Relaxed structures: amorphous In39Sn39Ga22 oxide

A learned potential made each cell by melting and quenching, and DFT then relaxed it at 0 K.

A cell of the glass, with its volume free (Ga8In14O61Sn14), relaxed in r2SCAN+rVV10:
97
Lattice="10.7267 0 0 0 10.7267 0 0 0 10.7267" pbc="T T T"
Sn 3.001 1.759 0.011
O 6.953 6.449 0.274
O 9.562 0.845 0.425
In 2.369 7.954 0.544
O 5.003 2.316 0.744
O 0.821 9.346 0.669
O 4.179 5.891 0.819
Sn 8.242 4.976 0.866
O 2.54 3.424 1.003
O 3.337 0.031 1.067
O 8.427 8.647 1.331
O 9.626 3.549 1.446
Ga 0.748 3.842 1.444
In 5.56 7.349 1.447
In 7.914 10.655 1.426
O 5.822 9.598 1.697
Ga 3.309 4.809 1.918
O 6.838 4.258 2.135
O 1.57 5.406 2.413
O 7.425 1.533 2.616
O 8.976 5.785 2.632
O 2.528 8.288 2.65
O 0.84 2.32 2.666
Sn 5.733 2.653 2.663
In 0.709 9.899 2.736
In 4.06 10.088 2.945
In 9.467 2.209 3.053
Sn 8.682 7.684 3.053
O 10.671 7.969 3.122
O 9.583 0.077 3.209
O 6.555 6.875 3.241
O 4.117 3.964 3.269
O 4.365 1.348 3.417
Sn 1.509 6.854 3.821
In 2.472 2.098 3.929
In 7.677 4.879 4.137
O 7.68 9.147 4.148
O 1.98 0.006 4.259
O 4.749 8.775 4.339
O 6.242 3.367 4.541
O 9.231 3.522 4.665
O 3.128 6.476 5.082
Sn 6.389 7.731 5.068
O 2.182 3.674 5.194
O 8.336 6.84 5.173
Sn 8.878 10.447 5.157
In 4.175 4.643 5.263
O 10.52 9.268 5.496
O 0.593 6.6 5.57
O 10.39 1.132 5.706
O 7.764 1.299 5.737
O 5.902 5.832 5.876
Ga 4.128 9.411 5.96
O 4.29 0.453 6.095
Ga 6.332 2.428 6.169
O 2.445 8.869 6.442
Sn 1.149 10.561 6.362
Sn 9.233 2.621 6.52
O 4.659 3.141 6.617
In 9.675 7.682 6.62
O 5.655 8.66 6.688
Ga 1.506 3.476 6.894
O 7.564 3.733 6.945
O 8.261 9.52 6.882
Sn 2.14 6.867 6.952
O 2.009 1.624 7.085
O 10.544 3.665 7.554
O 2.365 4.956 7.64
Ga 6.689 5.222 7.553
Sn 3.961 1.57 7.681
O 6.148 1.457 7.96
O 7.315 6.877 8.128
O 0.293 6.969 8.071
O 3.938 6.958 8.129
O 0.739 9.91 8.185
O 9.04 1.442 8.298
Ga 5.591 7.747 8.284
Sn 7.631 10.684 8.455
O 5.622 4.675 8.938
O 3.64 2.937 9.208
O 3.837 0.334 9.29
O 6.345 9.132 9.27
In 3.642 5.181 9.405
O 9.025 9.523 9.446
Ga 0.315 5.783 9.526
In 6.167 2.786 9.774
In 9.84 2.614 9.924
Sn 0.053 10.463 9.929
O 8.01 3.674 10.046
In 8.223 7.754 10.04
O 1.135 1.44 10.086
O 1.968 6.351 10.12
O 0.512 4.103 10.232
O 6.805 0.624 10.347
O 9.537 6.218 10.484
Sn 5.073 10.169 10.6
O 4.296 8.314 10.656

A cell of the glass, with its volume free (Ga8In14O61Sn14), relaxed in r2SCAN+rVV10:
97
Lattice="10.7398 0 0 0 10.7398 0 0 0 10.7398" pbc="T T T"
O 0.868 9.27 0.132
O 8.797 1.176 0.188
O 9.656 3.919 0.241
O 6.509 8.543 0.224
O 5.721 0.324 0.3
O 0.875 1.115 0.341
Ga 5.499 4.859 0.272
O 9.028 9.23 0.408
O 3.691 8.993 0.816
O 6.832 3.686 0.869
Sn 4.804 1.769 1.22
O 4.919 6.346 1.151
In 7.493 10.489 1.231
O 4.236 3.665 1.379
In 2.122 10.236 1.499
In 10.18 2.123 1.617
Ga 2.403 3.789 1.552
O 8.13 6.942 1.587
Sn 3.087 7.182 1.57
In 10.425 7.91 1.554
In 8.468 4.946 1.702
O 3.197 1.125 2.227
In 6.109 7.668 2.301
O 2.266 5.444 2.361
O 1.546 8.294 2.467
O 1.146 2.954 2.7
O 8.791 0.713 2.932
O 5.981 1.559 2.883
O 9.009 3.39 2.87
O 10.149 6.076 2.942
O 6.931 9.434 2.91
O 4.163 7.634 3.31
O 9.655 8.725 3.405
O 1.126 10.706 3.395
Ga 0.996 5.419 3.689
Ga 1.929 1.587 3.774
O 6.963 6.218 3.76
Sn 7.831 2.242 3.927
Ga 8.135 10.022 4.227
Sn 8.758 7.05 4.335
O 6.265 3.397 4.637
Sn 0.618 9.121 4.579
O 3.32 2.512 4.657
O 1.54 6.98 4.664
Sn 5.155 1.551 4.783
Ga 3.275 7.636 4.905
O 7.132 0.686 5.123
In 5.705 5.293 5.17
O 4.22 10.607 5.192
O 1.206 4.524 5.315
O 9.237 5.422 5.376
O 7.726 8.501 5.363
O 0.941 1.694 5.61
O 8.958 2.679 5.616
O 9.872 10.388 5.553
O 10.234 7.83 5.788
O 2.311 9.041 5.848
O 4.265 6.518 5.978
Sn 2.194 3.083 6.321
In 0.417 6.119 6.454
Sn 9.957 1.315 6.754
O 5.541 1.919 6.755
Sn 8.625 4.291 6.871
O 3.853 4.048 6.98
O 6.802 5.183 7.018
Sn 3.52 10.315 7.017
In 8.947 8.929 7.062
O 2.981 1.498 7.594
Ga 6.692 0.745 7.654
O 8.436 0.164 7.786
O 9.839 5.467 7.981
In 3.628 5.88 8.044
O 1.688 6.574 8.016
O 5.344 10.221 8.001
O 9.02 2.823 8.143
O 1.321 3.589 8.107
Ga 6.534 6.469 8.344
O 0.343 0.974 8.416
Sn 4.655 2.737 8.402
O 7.794 7.844 8.4
O 10.535 8.969 8.45
O 4.953 7.322 8.651
O 2.907 9.392 8.711
O 6.432 2.06 9.048
Sn 1.404 8.141 9.311
O 4.72 4.532 9.352
Sn 1.715 2.084 9.454
In 0.275 5.043 9.681
In 4.892 9.216 9.843
O 7.164 5.726 9.946
In 10.133 10.544 9.895
O 3.668 1.869 10.022
In 8.037 2.916 10.008
Sn 8.17 7.522 10.358
O 2.212 6.714 10.519
O 10.163 6.837 10.458
O 1.632 3.771 10.637

A cell of the glass, with its volume free (Ga8In14O61Sn14), relaxed in r2SCAN+rVV10:
97
Lattice="10.7102 0 0 0 10.7102 0 0 0 10.7102" pbc="T T T"
O 9.671 1.288 0.203
O 3.999 6.621 0.206
O 6.015 9.158 0.506
O 6.79 2.233 0.72
In 1.679 2.883 0.707
Ga 4.018 4.742 0.694
Ga 10.413 8.069 0.719
O 0.38 4.541 0.786
O 1.471 0.67 0.892
O 8.791 9.04 0.855
In 7.076 4.408 1.122
O 1.63 7.972 1.08
Sn 5.346 7.468 1.516
O 3.663 3.071 1.579
Sn 5.114 1.545 1.717
Sn 2.49 9.728 1.669
Ga 10.634 0.867 2.061
O 5.252 5.423 2.053
O 8.703 3.366 2.218
O 10.319 7.135 2.315
In 9.852 5.088 2.386
O 7.894 5.895 2.421
O 4.05 0.008 2.459
In 7.812 9.589 2.556
O 0.807 2.474 2.691
O 0.672 9.893 2.711
O 6.57 0.493 2.805
O 3.695 8.2 2.797
O 5.97 2.95 3.039
O 9.178 0.584 3.165
O 6.254 8.247 3.199
Sn 7.778 2.045 3.315
O 2.838 5.052 3.411
Ga 10.648 8.421 3.564
In 4.712 4.269 3.897
O 0.245 5.077 4.105
Sn 1.587 3.561 4.165
O 8.892 8.471 4.185
Ga 4.608 9.436 4.156
In 7.444 6.603 4.272
O 3.346 2.689 4.513
In 2.764 6.827 4.451
O 2.986 10.378 4.714
O 1.235 8.114 4.798
O 8.111 2.551 5.195
O 5.794 5.456 5.232
O 4.23 7.945 5.496
O 5.362 10.707 5.457
O 8.595 5.237 5.586
O 10.399 10.164 5.736
O 0.429 3.018 5.781
Sn 3.834 1.315 5.885
O 7.092 7.901 5.906
Sn 1.617 9.771 5.969
In 9.605 1.401 6.054
Sn 10.529 5.287 6.081
O 1.879 5.601 6.059
O 7.976 0.018 6.211
Sn 8.789 8.897 6.223
O 5.499 2.524 6.304
In 7.067 4.059 6.494
O 2.016 0.961 6.695
O 10.106 7.211 6.699
Sn 5.517 7.21 6.875
Sn 6.489 0.892 7.134
O 3.013 3.269 7.411
Ga 1.211 2.505 7.579
O 1.653 8.993 7.732
O 6.76 5.759 7.799
O 7.584 2.474 7.933
O 0.266 4.451 7.949
O 4.59 0.681 7.982
O 10.29 1.544 8.008
In 2.501 5.22 8.04
O 4.255 6.335 8.2
O 8.966 8.982 8.234
Sn 0.067 7.994 8.446
O 5.88 8.576 8.446
O 6.995 0.253 9.175
In 3.918 2.54 9.18
O 1.474 6.681 9.158
Ga 5.712 5.757 9.322
O 1.763 2.021 9.395
In 0.424 0.451 9.62
Sn 5.07 10.093 9.618
In 10.115 4.957 9.759
Sn 8.042 1.974 9.889
In 7.685 8.374 9.858
O 9.637 6.982 9.96
O 0.335 9.209 10.02
O 8.343 3.999 10.11
O 5.379 4.134 10.139
O 2.774 4.276 10.062
Ga 2.602 7.627 10.252
O 3.333 9.336 10.361
O 4.469 1.079 10.569
O 6.68 6.607 10.686

A cell of the glass, with its volume free (Ga8In14O61Sn14), relaxed in r2SCAN+rVV10:
97
Lattice="10.7259 0 0 0 10.7259 0 0 0 10.7259" pbc="T T T"
O 4.193 9.438 0.024
O 10.099 1.403 0.244
In 6.391 5.773 0.214
O 4.805 4.389 0.462
O 7.366 2.265 0.67
O 10.546 7.232 0.741
In 8.909 8.611 0.88
Ga 3.866 7.872 0.961
O 2.424 3.161 1.152
O 7.517 10.202 1.192
O 4.749 1.49 1.288
O 9.778 3.872 1.326
O 1.829 0.245 1.476
O 5.409 7.095 1.586
O 7.603 5.186 1.789
Ga 8.097 3.319 2.108
Sn 4.275 3.434 2.135
In 9.836 5.8 2.078
Ga 1.785 1.887 2.333
In 6.504 0.835 2.397
O 2.736 8.017 2.415
O 10.135 9.9 2.391
O 8.687 7.483 2.698
Sn 1.445 9.537 2.824
O 8.261 1.706 3.146
O 6.075 3.026 3.069
O 3.402 5.105 3.11
In 6.735 6.652 3.102
O 0.313 2.068 3.402
Ga 2.023 6.526 3.396
Ga 9.719 0.702 3.469
O 3.26 2.264 3.521
O 0.549 5.336 3.484
O 0.587 7.939 3.708
O 5.343 10.658 3.872
O 8.588 4.112 3.966
O 8.025 10.039 4.209
Sn 9.434 8.583 4.297
O 2.46 10.355 4.419
O 5.86 5.378 4.495
In 10.591 3.72 4.731
Sn 6.875 3.566 4.932
O 7.406 7.621 4.883
O 10.489 10.401 4.874
Sn 4.026 1.067 4.981
In 3.692 4.705 5.135
O 2.493 6.743 5.228
Sn 6.422 9.495 5.278
O 4.935 2.956 5.665
O 5.088 8.042 5.683
O 1.732 4.297 5.848
Ga 6.285 6.485 6.068
O 10.097 8.031 6.112
Sn 1.292 10.541 6.16
O 7.646 2.118 6.253
O 10.667 2.295 6.339
In 0.641 6.325 6.338
O 5.26 0.143 6.388
O 2.582 1.351 6.357
O 9.739 5.098 6.386
O 7.047 4.682 6.65
O 4.594 5.747 6.828
Sn 3.497 7.503 6.832
O 2.567 9.268 7.109
O 7.462 9.737 7.152
Ga 9.207 2.437 7.363
In 1.818 2.948 7.43
O 7.322 7.161 7.539
Sn 6.654 0.891 7.624
O 0.144 10.517 7.783
In 9.419 8.979 7.854
In 5.355 4.05 8.011
Sn 8.49 5.553 7.974
O 1.902 6.712 7.951
O 3.35 3.882 8.496
O 4.459 8.114 8.515
O 8.414 1.271 8.562
O 9.897 6.97 8.637
O 5.459 2.072 8.731
O 9.277 3.793 8.702
In 6.439 8.493 8.954
Ga 3.101 9.31 9.062
O 2.973 0.464 9.201
O 0.962 2.278 9.163
O 6.856 4.964 9.155
O 6.346 10.572 9.472
Sn 0.919 6.987 9.787
O 1.445 8.948 9.841
In 0.776 0.235 9.856
O 9.321 9.755 9.865
O 0.839 4.955 10.051
Sn 4.639 0.759 10.218
Sn 10.436 3.317 10.29
In 2.884 4.593 10.35
O 7.468 7.535 10.432
Sn 8.241 0.708 10.5
O 2.828 6.682 10.663

A cell of the glass, with its volume free (Ga8In14O61Sn14), relaxed in r2SCAN+rVV10:
97
Lattice="10.7126 0 0 0 10.7126 0 0 0 10.7126" pbc="T T T"
In 7.776 1.664 0.126
O 3.711 10.501 0.084
O 9.686 2.347 0.237
In 3.447 3.387 0.407
O 1.366 3.803 0.361
O 6.068 6.118 0.398
O 3.624 7.876 0.725
O 7.392 3.674 0.813
Ga 4.809 9.337 0.977
O 1.239 1.495 1.141
O 8.576 6.906 1.179
O 6.509 8.783 1.154
O 3.596 5.28 1.265
O 1.463 9.424 1.377
O 0.897 6.618 1.493
O 6.527 0.892 1.593
O 9.311 9.701 1.671
Sn 2.612 0.31 1.844
O 3.848 2.025 1.834
Sn 6.577 7.033 2.208
In 0.166 2.776 2.372
O 9.826 4.558 2.395
Ga 9.913 6.38 2.396
Ga 8.043 3.816 2.537
Sn 2.782 6.682 2.462
O 4.266 10.112 2.678
In 7.571 10.132 2.733
Sn 5.447 1.807 3.031
O 4.679 7.336 3.118
In 0.145 9.419 3.064
O 8.96 2.185 3.179
O 7.597 5.628 3.21
O 1.435 0.284 3.534
O 6.551 3.335 3.569
O 7.19 8.315 3.689
O 2.204 8.17 3.772
O 10.177 7.513 3.876
O 2.132 5.488 3.954
O 1.474 2.888 4.099
Ga 3.982 8.829 4.079
O 6.517 0.599 4.253
O 4.064 2.172 4.47
Ga 3.053 3.863 4.514
O 9.069 10.321 4.456
O 4.676 4.99 4.707
Sn 8.343 1.496 5.033
In 6.777 5.031 5.018
Sn 1.289 1.248 5.311
In 1 6.883 5.329
In 8.517 8.398 5.315
O 3.888 9.843 5.571
O 10.179 2.05 5.811
O 7.946 3.494 5.929
In 4.765 0.966 6.084
O 7.867 6.543 6.145
O 5.147 7.618 6.141
O 0.93 10.197 6.058
O 2.687 4.426 6.379
Sn 4.069 5.906 6.361
O 6.933 1.304 6.591
O 10.652 5.542 6.587
O 2.631 7.262 6.592
O 10.216 8.22 6.658
O 2.638 1.507 6.792
In 9.901 3.71 7.073
O 7.306 9.059 7.088
O 4.824 2.792 7.203
Ga 3.852 8.742 7.163
O 5.841 5.234 7.276
Sn 6.592 7.227 7.59
Sn 6.69 3.247 7.66
O 9.15 0.408 7.821
Sn 0.017 9.947 7.777
Sn 2.947 3.196 7.911
O 4.901 10.475 7.973
In 9.854 6.749 8.093
Sn 7.165 0.034 8.168
O 0.862 3.221 8.322
O 2.571 9.273 8.431
O 8.275 4.14 8.497
O 4.859 7.476 8.69
Ga 3.296 0.2 8.997
O 6.649 1.856 9.118
O 7.95 7.097 9.092
O 1.019 0.28 9.226
O 3.965 4.439 9.339
O 10.462 8.527 9.36
O 2.969 1.983 9.535
O 2.177 6.543 9.68
O 10.08 5.587 9.808
Sn 0.65 2.079 9.988
O 7.647 10.307 10.035
Sn 4.219 6.298 10.217
In 1.738 8.551 10.26
In 8.037 5.274 10.368
Ga 0.964 5.525 10.638
In 8.688 8.66 10.659

A cell of the glass, with its volume free (Ga8In14O61Sn14), relaxed in r2SCAN+rVV10:
97
Lattice="10.7202 0 0 0 10.7202 0 0 0 10.7202" pbc="T T T"
O 6.389 4.527 0.143
O 4.356 8.472 0.204
O 6.829 9.793 0.491
O 4.359 0.982 0.568
Sn 5.325 2.785 0.567
O 9.817 0.622 0.715
O 1.666 8.077 0.746
O 7.112 1.79 0.828
Sn 1.676 4.317 0.898
O 7.125 7.042 0.965
O 3.299 5.595 1.158
O 1.727 0.334 1.291
O 9.421 8.187 1.286
O 8.691 3.919 1.539
O 3.295 3.117 1.737
O 0.608 2.901 1.898
O 0.397 5.573 1.942
In 7.134 5.239 2.14
Sn 7.477 8.728 2.085
In 3.525 8.999 2.078
Ga 3.013 1.317 2.265
Sn 0.404 7.812 2.356
Sn 0.118 0.839 2.548
O 5.757 3.432 2.481
In 7.459 1.963 2.854
O 4.14 0.078 2.959
Sn 10.109 4.054 3.048
Sn 3.997 4.656 2.989
O 5.409 8.579 3.09
O 2.074 8.434 3.349
O 10.341 9.755 3.267
O 7.602 10.398 3.285
O 5.513 5.86 3.362
O 9.417 1.995 3.479
O 7.636 7.617 3.733
O 1.759 1.157 3.753
O 8.571 5.098 3.803
O 2.579 5.618 4.004
O 10.663 7.127 4.213
In 5.627 10.379 4.335
O 6.345 1.603 4.552
O 3.765 3.391 4.572
Sn 5.699 7.312 4.725
O 0.369 3.767 4.824
Sn 8.885 6.708 5.009
In 9.09 10.258 4.955
In 1.933 7.412 5.152
Ga 4.833 2.191 5.331
Ga 1.894 0.471 5.509
O 10.665 0.661 5.72
In 2.215 4.367 5.665
O 3.978 7.443 5.745
O 3.929 0.506 5.77
O 6.925 6.26 5.891
O 6.007 9.028 5.929
O 8.887 8.481 6.101
Sn 10.463 2.565 6.334
O 8.584 2.998 6.292
O 1.917 9.38 6.291
O 7.831 0.163 6.615
O 1.895 2.102 6.608
O 9.333 5.709 6.664
O 1.436 6.083 6.676
O 5.338 2.586 7.045
In 4.041 9.064 7.141
In 7.32 2.01 7.519
Ga 7.698 5.649 7.464
Sn 7.522 9.12 7.512
O 3.3 4.153 7.557
O 0.283 3.928 7.781
In 3.596 1.796 7.912
Ga 10.706 5.893 7.886
Ga 1.141 9.072 8.055
O 6.818 4.313 8.288
O 0.687 0.037 8.487
Ga 4.959 4.438 8.502
O 7.587 7.219 8.519
O 10.709 7.695 8.495
O 2.689 8.164 8.593
O 5.707 8.918 8.611
O 3.658 10.645 8.648
Ga 1.852 4.007 8.686
O 6.444 0.808 9.13
O 8.789 2.13 9.211
O 4.486 6.115 9.221
O 8.644 9.575 9.197
O 9.439 5.551 9.455
O 4.363 3.059 9.569
O 1.597 5.47 9.823
In 6.019 7.208 9.983
In 9.274 7.623 9.989
Sn 5.088 10.314 10.043
O 1.633 2.848 10.1
In 0.82 0.923 10.231
In 8.354 3.927 10.177
Sn 2.868 7.027 10.223
Sn 8.132 0.508 10.299
